Relaxed structures from a DFT study of P on Si's site at the stacking fault on (0001) in TaSi2 (P6222)

They can include metastable forms and reference structures, such as a clean host or a free molecule. Learned potentials proposed many of the starting structures, and made any amorphous part.

A guest at one site (PSi95Ta48), relaxed in r2SCAN:
144
Lattice="9.5525 0 0 -4.7762 8.2727 0 -1.1941 2.0682 26.3505" pbc="T T T"
Si 1.134 0.655 1.039
Si 5.91 0.655 1.04
Ta -1.195 2.069 1.04
Ta 3.582 2.069 1.04
Si 1.252 3.482 1.04
Si 6.029 3.482 1.04
Si -1.254 4.792 1.04
Si 3.523 4.792 1.039
Ta -3.583 6.205 1.04
Ta 1.193 6.206 1.04
Si -1.135 7.618 1.039
Si 3.641 7.618 1.04
Si -0.003 1.31 3.227
Si 4.775 1.31 3.228
Si 2.388 2.826 3.226
Si 7.163 2.825 3.228
Ta -0.001 4.136 3.228
Ta 4.775 4.136 3.228
Si -2.391 5.447 3.228
Si 2.388 5.447 3.226
Si -0.001 6.962 3.227
Si 4.775 6.962 3.228
Ta -2.389 8.272 3.227
Ta 2.387 8.272 3.227
Si 3.639 0.655 5.414
Si 8.415 0.655 5.416
Ta 1.192 2.067 5.409
Ta 5.967 2.07 5.413
Si -1.257 3.481 5.415
Si 3.521 3.482 5.416
Si 1.252 4.794 5.413
Si 6.026 4.791 5.417
Ta -1.197 6.205 5.411
Ta 3.58 6.205 5.413
Si -3.643 7.618 5.416
Si 1.133 7.617 5.415
Si 1.131 0.661 7.6
Si 5.911 0.658 7.598
Ta 3.579 2.067 7.604
Ta 8.352 2.069 7.606
Si 1.24 3.479 7.588
Si 6.02 3.478 7.611
Si -1.26 4.795 7.599
Si 3.53 4.796 7.604
Ta 1.192 6.203 7.605
Ta 5.965 6.207 7.606
Si -1.14 7.614 7.6
Si 3.639 7.614 7.603
Si -0.005 1.284 9.793
Si 4.778 1.267 9.779
Si 2.362 2.852 9.752
Si 7.159 2.85 9.79
Ta -0.004 4.133 9.798
Ta 4.759 4.121 9.842
Si -2.392 5.424 9.782
Si 2.379 5.425 9.781
Si -0.004 6.987 9.785
Si 4.771 6.989 9.789
Ta -2.391 8.279 9.802
Ta 2.389 8.276 9.802
Ta 1.217 2.082 11.939
Ta 5.947 2.084 11.934
Ta -1.199 6.209 11.935
Ta 3.579 6.181 11.936
Si -1.207 3.339 11.986
P 3.558 3.299 11.962
Si 1.172 4.958 11.983
Si 6.006 4.954 11.992
Si -3.599 7.482 11.988
Si 1.188 7.484 11.986
Si -1.185 9.04 11.986
Si 3.59 9.069 11.988
Ta 2.415 4.121 14.148
Si 2.385 1.34 14.233
Si 7.17 1.355 14.221
Si 0.003 2.781 14.221
Ta -2.386 4.131 14.205
Si 0.004 5.492 14.222
Si 4.783 5.491 14.225
Si -2.387 6.919 14.222
Si 2.393 6.914 14.222
Ta -4.776 8.273 14.198
Ta 0.006 8.281 14.198
Si 4.793 2.782 14.254
Si -1.214 3.372 16.443
Si 3.557 3.378 16.443
Si 1.227 4.895 16.439
Si 5.998 4.901 16.442
Si -3.604 7.508 16.441
Si 1.176 7.508 16.441
Si -1.164 9.038 16.442
Si 3.611 9.037 16.441
Ta 1.198 2.07 16.486
Ta 5.978 2.067 16.494
Ta -1.188 6.204 16.484
Ta 3.584 6.204 16.486
Si 2.46 2.725 18.642
Si 7.239 2.725 18.644
Ta 0.003 4.138 18.637
Ta 4.779 4.137 18.638
Si -2.452 5.548 18.64
Si 2.322 5.548 18.641
Si 0.073 6.861 18.64
Si 4.848 6.861 18.64
Ta -2.386 8.274 18.635
Ta 2.391 8.273 18.637
Si -4.84 9.686 18.64
Si -0.066 9.685 18.643
Si -0.053 2.722 20.825
Si 4.723 2.722 20.826
Ta -2.385 4.138 20.829
Ta 2.39 4.137 20.828
Si 0.059 5.553 20.825
Si 4.835 5.552 20.825
Si -2.441 6.859 20.825
Si 2.335 6.858 20.825
Ta -4.774 8.274 20.828
Ta 0.003 8.273 20.828
Si -2.33 9.688 20.825
Si 2.446 9.688 20.826
Ta 1.196 2.069 23.018
Ta 5.972 2.069 23.019
Si -1.192 3.379 23.015
Si 3.584 3.379 23.015
Si 1.195 4.895 23.015
Si 5.972 4.895 23.015
Ta -1.193 6.205 23.018
Ta 3.584 6.205 23.018
Si -3.58 7.515 23.015
Si 1.196 7.515 23.015
Si -1.193 9.031 23.015
Si 3.584 9.031 23.015
Si 2.448 2.725 25.204
Si 7.224 2.725 25.204
Ta 0 4.138 25.203
Ta 4.776 4.138 25.203
Si -2.446 5.55 25.204
Si 2.33 5.55 25.203
Si 0.06 6.862 25.203
Si 4.836 6.862 25.204
Ta -2.388 8.274 25.203
Ta 2.388 8.274 25.203
Si -4.835 9.686 25.204
Si -0.059 9.686 25.204

A guest at one site (PSi95Ta48), relaxed in r2SCAN:
144
Lattice="9.5525 0 0 -4.7762 8.2727 0 -1.1941 2.0682 26.3505" pbc="T T T"
Si 1.135 0.655 1.039
Si 5.911 0.655 1.039
Ta -1.194 2.068 1.038
Ta 3.582 2.068 1.039
Si 1.253 3.481 1.039
Si 6.029 3.481 1.039
Si -1.253 4.791 1.039
Si 3.523 4.791 1.039
Ta -3.582 6.205 1.039
Ta 1.194 6.204 1.039
Si -1.135 7.617 1.038
Si 3.641 7.617 1.039
Si -0.001 1.309 3.226
Si 4.776 1.309 3.226
Si 2.388 2.825 3.226
Si 7.165 2.825 3.226
Ta 0 4.135 3.226
Ta 4.776 4.135 3.226
Si -2.389 5.445 3.226
Si 2.388 5.445 3.226
Si 0 6.961 3.226
Si 4.776 6.961 3.226
Ta -2.389 8.271 3.226
Ta 2.388 8.271 3.226
Si 3.64 0.654 5.414
Si 8.416 0.654 5.414
Ta 1.194 2.067 5.41
Ta 5.97 2.067 5.41
Si -1.253 3.48 5.415
Si 3.523 3.48 5.415
Si 1.252 4.789 5.414
Si 6.028 4.79 5.414
Ta -1.195 6.204 5.41
Ta 3.581 6.203 5.411
Si -3.641 7.617 5.415
Si 1.135 7.616 5.413
Si 1.131 0.658 7.598
Si 5.913 0.656 7.596
Ta 3.582 2.067 7.604
Ta 8.357 2.067 7.604
Si 1.253 3.476 7.599
Si 6.029 3.477 7.599
Si -1.253 4.794 7.599
Si 3.522 4.793 7.601
Ta 1.195 6.203 7.603
Ta 5.969 6.204 7.605
Si -1.133 7.612 7.598
Si 3.64 7.613 7.599
Si 0.004 1.288 9.791
Si 4.781 1.285 9.778
Si 2.378 2.844 9.787
Si 7.163 2.848 9.785
Ta 0.001 4.137 9.8
Ta 4.775 4.131 9.802
Si -2.386 5.422 9.784
Si 2.388 5.419 9.786
Si 0 6.983 9.784
Si 4.77 6.988 9.784
Ta -2.39 8.27 9.792
Ta 2.389 8.273 9.799
Ta 5.971 2.06 11.94
Ta -1.195 6.209 11.938
Ta 3.577 6.204 11.942
Ta 1.204 2.057 11.965
Si -1.205 3.344 11.983
Si 3.574 3.345 11.982
Si 1.207 4.928 11.989
Si 5.981 4.93 11.985
Si -3.598 7.465 11.978
Si 1.181 7.481 11.991
Si -1.166 9.055 11.951
Si 3.595 9.063 11.989
P 2.347 1.368 14.227
Si 7.162 1.35 14.222
Si -0.05 2.814 14.224
Si 4.809 2.814 14.223
Ta 2.379 4.096 14.206
Ta 7.158 4.141 14.205
Si 0.005 5.505 14.222
Si 4.77 5.499 14.222
Si -2.394 6.888 14.223
Si 2.38 6.917 14.223
Ta -4.733 8.305 14.206
Ta -0.02 8.288 14.207
Si -1.217 3.375 16.448
Si 3.564 3.38 16.45
Si 1.219 4.902 16.442
Si 5.997 4.906 16.446
Si 1.173 7.51 16.44
Si 3.609 9.038 16.442
Ta 1.205 2.063 16.46
Ta 5.972 2.065 16.485
Ta -1.192 6.215 16.487
Ta 3.58 6.207 16.483
Si -3.611 7.492 16.454
Si -1.15 9.028 16.481
Si 2.449 2.725 18.638
Si 7.235 2.725 18.641
Ta 0.003 4.138 18.638
Ta 4.775 4.136 18.635
Si -2.452 5.547 18.642
Si 2.32 5.55 18.639
Si 0.071 6.861 18.642
Si 4.841 6.861 18.643
Ta -2.39 8.272 18.642
Ta 2.391 8.276 18.638
Si -4.84 9.686 18.632
Si -0.061 9.687 18.648
Si -0.056 2.722 20.825
Si 4.72 2.724 20.828
Ta -2.387 4.137 20.828
Ta 2.389 4.137 20.826
Si 0.057 5.552 20.826
Si 4.833 5.552 20.826
Si -2.445 6.857 20.827
Si 2.333 6.859 20.825
Ta -4.776 8.274 20.826
Ta 0 8.273 20.828
Si -2.33 9.69 20.826
Si 2.447 9.69 20.826
Ta 1.194 2.068 23.018
Ta 5.971 2.069 23.018
Si -1.193 3.379 23.014
Si 3.582 3.38 23.015
Si 1.194 4.895 23.014
Si 5.971 4.895 23.015
Ta -1.194 6.205 23.018
Ta 3.582 6.205 23.017
Si -3.583 7.516 23.014
Si 1.195 7.515 23.015
Si -1.194 9.031 23.015
Si 3.582 9.031 23.014
Si 2.447 2.724 25.203
Si 7.224 2.724 25.203
Ta 0 4.137 25.202
Ta 4.776 4.137 25.203
Si -2.447 5.549 25.203
Si 2.329 5.549 25.203
Si 0.06 6.86 25.203
Si 4.835 6.86 25.203
Ta -2.389 8.273 25.202
Ta 2.388 8.273 25.202
Si -4.835 9.686 25.203
Si -0.059 9.685 25.203

A guest at one site (PSi95Ta48), relaxed in r2SCAN:
144
Lattice="9.5525 0 0 -4.7762 8.2727 0 -1.1941 2.0682 26.3505" pbc="T T T"
Si 1.137 0.656 1.04
Si 5.913 0.656 1.041
Ta -1.193 2.069 1.041
Ta 3.583 2.069 1.04
Si 1.254 3.482 1.041
Si 6.032 3.481 1.041
Si -1.251 4.792 1.041
Si 3.525 4.792 1.04
Ta -3.58 6.205 1.041
Ta 1.195 6.206 1.04
Si -1.133 7.618 1.04
Si 3.641 7.619 1.039
Si 0.001 1.31 3.227
Si 4.778 1.311 3.227
Si 2.39 2.826 3.226
Si 7.167 2.826 3.229
Ta 0.001 4.135 3.231
Ta 4.779 4.136 3.228
Si -2.385 5.445 3.228
Si 2.389 5.447 3.226
Si 0.002 6.962 3.228
Si 4.776 6.963 3.224
Ta -2.386 8.273 3.227
Ta 2.39 8.273 3.23
Si 3.643 0.653 5.414
Si 8.413 0.664 5.422
Ta 1.197 2.071 5.411
Ta 5.971 2.066 5.413
Si -1.247 3.472 5.429
Si 3.526 3.48 5.414
Si 1.254 4.794 5.415
Si 6.032 4.791 5.415
Ta -1.192 6.201 5.413
Ta 3.585 6.206 5.411
Si -3.636 7.611 5.407
Si 1.135 7.619 5.417
Si 1.158 0.647 7.565
Si 5.912 0.661 7.604
Ta 3.58 2.065 7.602
Si 1.262 3.485 7.598
Si 6.028 3.474 7.598
Si -1.252 4.796 7.604
Si 3.525 4.797 7.6
Ta -3.579 6.208 7.608
Ta 1.192 6.207 7.607
Si -1.131 7.611 7.606
Si 3.635 7.599 7.59
Ta -1.174 2.057 7.655
P -0.007 1.233 9.79
Si 4.774 1.281 9.785
Si 2.412 2.878 9.779
Si 7.133 2.878 9.792
Ta -0.002 4.12 9.798
Ta 4.773 4.139 9.799
Si -2.384 5.427 9.786
Si 2.384 5.427 9.784
Si -0.002 6.988 9.787
Si 4.773 6.963 9.787
Ta -2.41 8.286 9.802
Ta 2.411 8.287 9.796
Ta 1.173 2.05 11.886
Ta 5.964 2.063 11.937
Ta -1.195 6.206 11.934
Ta 3.578 6.209 11.934
Si -1.213 3.344 11.987
Si 3.566 3.342 11.988
Si 1.201 4.93 11.983
Si 5.977 4.93 11.987
Si -3.595 7.462 11.995
Si 1.179 7.478 11.98
Si -1.188 9.065 11.982
Si 3.569 9.065 12.023
Si 2.38 1.358 14.209
Si 7.157 1.352 14.231
Si 0.009 2.78 14.214
Si 4.77 2.78 14.222
Ta 2.386 4.137 14.2
Ta 7.165 4.134 14.199
Si 0.001 5.489 14.219
Si 4.774 5.49 14.222
Si -2.389 6.919 14.224
Si 2.383 6.915 14.224
Ta -0.004 8.272 14.201
Ta 4.776 8.27 14.207
Si -1.216 3.372 16.439
Si 3.556 3.374 16.44
Si 1.218 4.903 16.441
Si 5.995 4.903 16.44
Si -3.606 7.507 16.443
Si 1.169 7.507 16.441
Si -1.173 9.041 16.438
Si 3.608 9.038 16.442
Ta 1.195 2.069 16.484
Ta 5.97 2.07 16.487
Ta -1.193 6.205 16.487
Ta 3.583 6.206 16.488
Si 2.456 2.727 18.639
Si 7.233 2.727 18.64
Ta -0.001 4.138 18.636
Ta 4.775 4.138 18.635
Si -2.456 5.548 18.64
Si 2.319 5.548 18.64
Si 0.068 6.863 18.64
Si 4.845 6.863 18.641
Ta -2.389 8.274 18.636
Ta 2.387 8.274 18.635
Si -4.844 9.685 18.64
Si -0.07 9.684 18.639
Si -0.055 2.722 20.825
Si 4.721 2.722 20.824
Ta -2.387 4.138 20.828
Ta 2.389 4.138 20.828
Si 0.057 5.553 20.825
Si 4.833 5.553 20.825
Si -2.443 6.859 20.825
Si 2.333 6.859 20.825
Ta -4.776 8.274 20.828
Ta 0.001 8.274 20.828
Si -2.331 9.69 20.825
Si 2.445 9.689 20.824
Ta 1.195 2.069 23.018
Ta 5.971 2.069 23.018
Si -1.193 3.38 23.015
Si 3.583 3.38 23.015
Si 1.195 4.896 23.015
Si 5.971 4.896 23.015
Ta -1.193 6.206 23.018
Ta 3.583 6.206 23.018
Si -3.581 7.516 23.015
Si 1.195 7.516 23.015
Si -1.193 9.032 23.015
Si 3.583 9.032 23.015
Si 2.448 2.725 25.203
Si 7.224 2.726 25.203
Ta 0 4.138 25.203
Ta 4.777 4.138 25.203
Si -2.446 5.55 25.204
Si 2.33 5.55 25.204
Si 0.06 6.862 25.203
Si 4.836 6.861 25.204
Ta -2.387 8.274 25.203
Ta 2.389 8.274 25.203
Si -4.834 9.686 25.204
Si -0.058 9.686 25.204

A guest at one site (PSi95Ta48), relaxed in r2SCAN:
144
Lattice="9.5525 0 0 -4.7762 8.2727 0 -1.1941 2.0682 26.3505" pbc="T T T"
Si 5.904 0.615 1.045
Si 1.129 0.652 1.039
Ta 3.6 2.079 1.039
Ta 8.333 2.08 1.037
Si 1.252 3.474 1.038
P 6.056 3.498 1.038
Si -1.225 4.808 1.039
Si 3.484 4.806 1.033
Ta 1.189 6.203 1.039
Ta 5.967 6.179 1.04
Si -1.142 7.621 1.039
Si 3.644 7.62 1.039
Si 0.002 1.307 3.22
Si 4.772 1.296 3.229
Si 2.39 2.821 3.222
Ta -0.001 4.128 3.222
Ta 4.794 4.124 3.177
Si 2.387 5.448 3.228
Si -2.381 5.456 3.233
Si 0 6.958 3.226
Si 4.777 6.958 3.221
Ta -2.391 8.273 3.221
Ta 2.39 8.274 3.227
Si 7.186 2.812 3.259
Si 3.637 0.65 5.413
Si 8.418 0.652 5.414
Ta 1.198 2.067 5.407
Ta 5.969 2.064 5.408
Si -1.246 3.482 5.422
Si 3.533 3.481 5.4
Si 1.254 4.787 5.413
Si 6.019 4.788 5.406
Ta -1.195 6.201 5.409
Ta 3.584 6.204 5.406
Si -3.642 7.616 5.41
Si 1.137 7.616 5.414
Si 1.134 0.657 7.598
Si 5.91 0.656 7.6
Ta 3.583 2.067 7.597
Ta 8.358 2.065 7.601
Si 1.255 3.473 7.598
Si 6.03 3.474 7.598
Si -1.256 4.795 7.602
Si 3.522 4.793 7.597
Ta 1.194 6.201 7.6
Ta 5.97 6.201 7.598
Si -1.135 7.611 7.6
Si 3.641 7.61 7.599
Si 0 1.284 9.782
Si 4.775 1.285 9.781
Si 2.387 2.846 9.782
Si 7.163 2.846 9.783
Ta 0 4.134 9.796
Ta 4.776 4.134 9.796
Si -2.39 5.421 9.783
Si 2.389 5.421 9.781
Si -0.001 6.983 9.783
Si 4.775 6.983 9.782
Ta -2.389 8.27 9.797
Ta 2.388 8.27 9.797
Ta 1.193 2.064 11.935
Ta 5.969 2.064 11.935
Ta -1.196 6.201 11.935
Ta 3.581 6.201 11.935
Si -1.206 3.34 11.988
Si 3.571 3.34 11.988
Si 1.205 4.927 11.988
Si 5.981 4.926 11.988
Si -3.594 7.476 11.988
Si 1.182 7.477 11.988
Si -1.183 9.063 11.988
Si 3.593 9.063 11.988
Si 2.39 1.352 14.223
Si 7.166 1.352 14.223
Si -0.001 2.781 14.223
Si 4.775 2.781 14.223
Ta -2.388 4.135 14.206
Ta 2.388 4.135 14.206
Si 0.002 5.488 14.223
Si 4.778 5.488 14.223
Si -2.389 6.918 14.223
Si 2.387 6.918 14.223
Ta -4.775 8.271 14.206
Ta 0.001 8.271 14.206
Si -1.217 3.371 16.444
Si 3.56 3.371 16.444
Si 1.219 4.904 16.443
Si 5.995 4.904 16.443
Si -3.605 7.507 16.444
Si 1.171 7.507 16.444
Si -1.169 9.04 16.443
Si 3.607 9.04 16.443
Ta 1.196 2.069 16.491
Ta 5.972 2.069 16.491
Ta -1.192 6.206 16.491
Ta 3.584 6.205 16.491
Si 2.457 2.73 18.643
Si 7.233 2.729 18.643
Ta -0.001 4.139 18.639
Ta 4.776 4.139 18.64
Si -2.456 5.548 18.642
Si 2.32 5.548 18.643
Si 0.069 6.865 18.642
Si 4.844 6.865 18.642
Ta -2.389 8.275 18.64
Ta 2.387 8.275 18.639
Si -4.845 9.686 18.642
Si -0.068 9.686 18.643
Si -0.056 2.723 20.827
Si 4.72 2.724 20.828
Ta -2.389 4.139 20.833
Ta 2.389 4.139 20.834
Si 0.056 5.555 20.826
Si 4.832 5.555 20.827
Si -2.444 6.858 20.824
Si 2.331 6.86 20.826
Ta -4.777 8.276 20.83
Ta -0.001 8.276 20.831
Si -2.332 9.694 20.827
Si 2.443 9.692 20.827
Ta 1.196 2.074 23.021
Ta 5.972 2.072 23.022
Si -1.195 3.38 23.019
Si 3.587 3.389 23.029
Si 1.189 4.895 23.016
Si 5.963 4.889 23.023
Ta -1.197 6.207 23.019
Ta 3.579 6.207 23.02
Si -3.578 7.523 23.007
Si 1.194 7.519 23.015
Si -1.196 9.035 23.016
Si 3.582 9.034 23.015
Si 2.445 2.729 25.207
Si 7.221 2.727 25.208
Ta -0.001 4.136 25.207
Si -2.435 5.553 25.196
Si 2.316 5.555 25.2
Si 0.056 6.863 25.203
Si 4.835 6.887 25.17
Ta -2.396 8.278 25.206
Ta 2.39 8.275 25.201
Si -4.836 9.69 25.209
Si -0.058 9.686 25.201
Ta 4.774 4.159 25.252

A guest at one site (PSi95Ta48), relaxed in r2SCAN:
144
Lattice="9.5525 0 0 -4.7762 8.2727 0 -1.1941 2.0682 26.3505" pbc="T T T"
Si 1.138 0.658 1.033
Si 5.913 0.659 1.035
Ta -1.194 2.067 1.034
Ta 3.584 2.091 0.99
Si 1.241 3.485 1.046
Si 6.043 3.487 1.042
Si -1.25 4.794 1.039
Ta 1.201 6.209 1.035
Ta 5.968 6.206 1.04
Si -1.136 7.618 1.041
Si 3.642 7.622 1.033
Si 3.523 4.817 1.072
Si 0.001 1.311 3.222
Si 4.771 1.319 3.212
Si 2.396 2.819 3.218
Si 7.169 2.826 3.225
Ta 0.003 4.138 3.225
Ta 4.78 4.138 3.225
Si -2.389 5.45 3.226
Si 2.383 5.454 3.234
Si 0.002 6.966 3.225
Si 4.777 6.965 3.226
Ta -2.39 8.275 3.222
Ta 2.386 8.277 3.223
Si 3.641 0.656 5.411
Si 8.417 0.656 5.412
Ta 1.195 2.07 5.405
Ta 5.969 2.07 5.404
Si -1.252 3.484 5.414
Si 3.524 3.484 5.412
Si 1.252 4.79 5.415
Si 6.03 4.792 5.413
Ta -1.193 6.207 5.408
Ta 3.583 6.207 5.409
Si -3.639 7.62 5.412
Si 1.136 7.622 5.412
Si 1.135 0.661 7.598
Si 5.911 0.661 7.598
Ta -1.194 2.069 7.601
Ta 3.582 2.07 7.6
Si 1.254 3.476 7.599
Si 6.03 3.477 7.598
Si -1.253 4.797 7.599
Si 3.523 4.797 7.599
Ta -3.582 6.206 7.601
Ta 1.194 6.206 7.6
Si -1.134 7.615 7.598
Si 3.642 7.615 7.599
Si 0 1.287 9.782
Si 4.776 1.287 9.782
Si 2.387 2.849 9.784
Si 7.163 2.849 9.784
Ta 0 4.136 9.797
Ta 4.776 4.136 9.797
Si -2.388 5.423 9.782
Si 2.388 5.423 9.782
Si -0.001 6.986 9.783
Si 4.775 6.986 9.784
Ta -2.388 8.273 9.797
Ta 2.388 8.273 9.797
Ta 1.193 2.065 11.936
Ta 5.97 2.065 11.936
Ta -1.195 6.202 11.936
Ta 3.581 6.202 11.936
Si -1.205 3.341 11.988
Si 3.571 3.341 11.989
Si 1.205 4.928 11.989
Si 5.981 4.928 11.989
Si -3.593 7.478 11.988
Si 1.183 7.478 11.988
Si -1.183 9.064 11.988
Si 3.593 9.064 11.988
Si 2.389 1.351 14.223
Si 7.166 1.352 14.223
Si 0 2.78 14.223
Si 4.776 2.78 14.224
Ta -2.388 4.134 14.207
Ta 2.389 4.134 14.208
Si 0.001 5.488 14.223
Si 4.778 5.488 14.223
Si -2.389 6.916 14.224
Si 2.388 6.916 14.224
Ta -4.776 8.27 14.207
Ta 0.001 8.27 14.207
Si -1.217 3.369 16.444
Si 3.56 3.369 16.445
Si 1.219 4.901 16.443
Si 5.994 4.901 16.444
Si -3.606 7.505 16.445
Si 1.172 7.506 16.443
Si -1.17 9.037 16.443
Si 3.606 9.037 16.444
Ta 1.196 2.067 16.491
Ta 5.972 2.067 16.492
Ta -1.193 6.203 16.492
Ta 3.583 6.203 16.492
Si 2.458 2.724 18.642
Si 7.234 2.725 18.643
Ta -0.001 4.134 18.638
Ta 4.775 4.137 18.643
Si -2.459 5.544 18.643
Si 2.32 5.545 18.643
Si 0.071 6.863 18.64
Si 4.845 6.861 18.644
Ta -2.389 8.271 18.64
Ta 2.387 8.271 18.642
Si -4.844 9.681 18.642
Si -0.068 9.682 18.641
Si -0.057 2.72 20.825
Si 4.723 2.717 20.826
Ta 2.389 4.133 20.83
Ta 7.16 4.136 20.832
Si 0.049 5.553 20.818
Si 4.823 5.553 20.839
Si -2.445 6.854 20.826
Si 2.342 6.855 20.833
Ta 0.001 8.27 20.83
Ta 4.774 8.273 20.833
Si -2.334 9.687 20.825
Si 2.446 9.687 20.829
Ta 1.192 2.07 23.017
Ta 5.973 2.07 23.022
Si -1.197 3.376 23.021
Si 3.586 3.366 23.012
Si 1.172 4.882 22.982
Si 5.968 4.891 23.019
Ta -1.193 6.197 23.022
Si -3.582 7.517 23.013
Si 1.186 7.524 23.008
Si -1.194 9.028 23.015
Si 3.582 9.028 23.021
Ta 3.564 6.192 23.067
Si 2.454 2.684 25.197
Si 7.229 2.722 25.203
Ta 0.024 4.148 25.204
Ta 4.758 4.148 25.203
Si -2.446 5.542 25.204
P 2.302 5.565 25.203
Si 0.031 6.878 25.203
Si 4.874 6.876 25.209
Ta 2.391 8.247 25.202
Ta -2.384 8.271 25.203
Si -4.839 9.688 25.203
Si -0.052 9.689 25.202
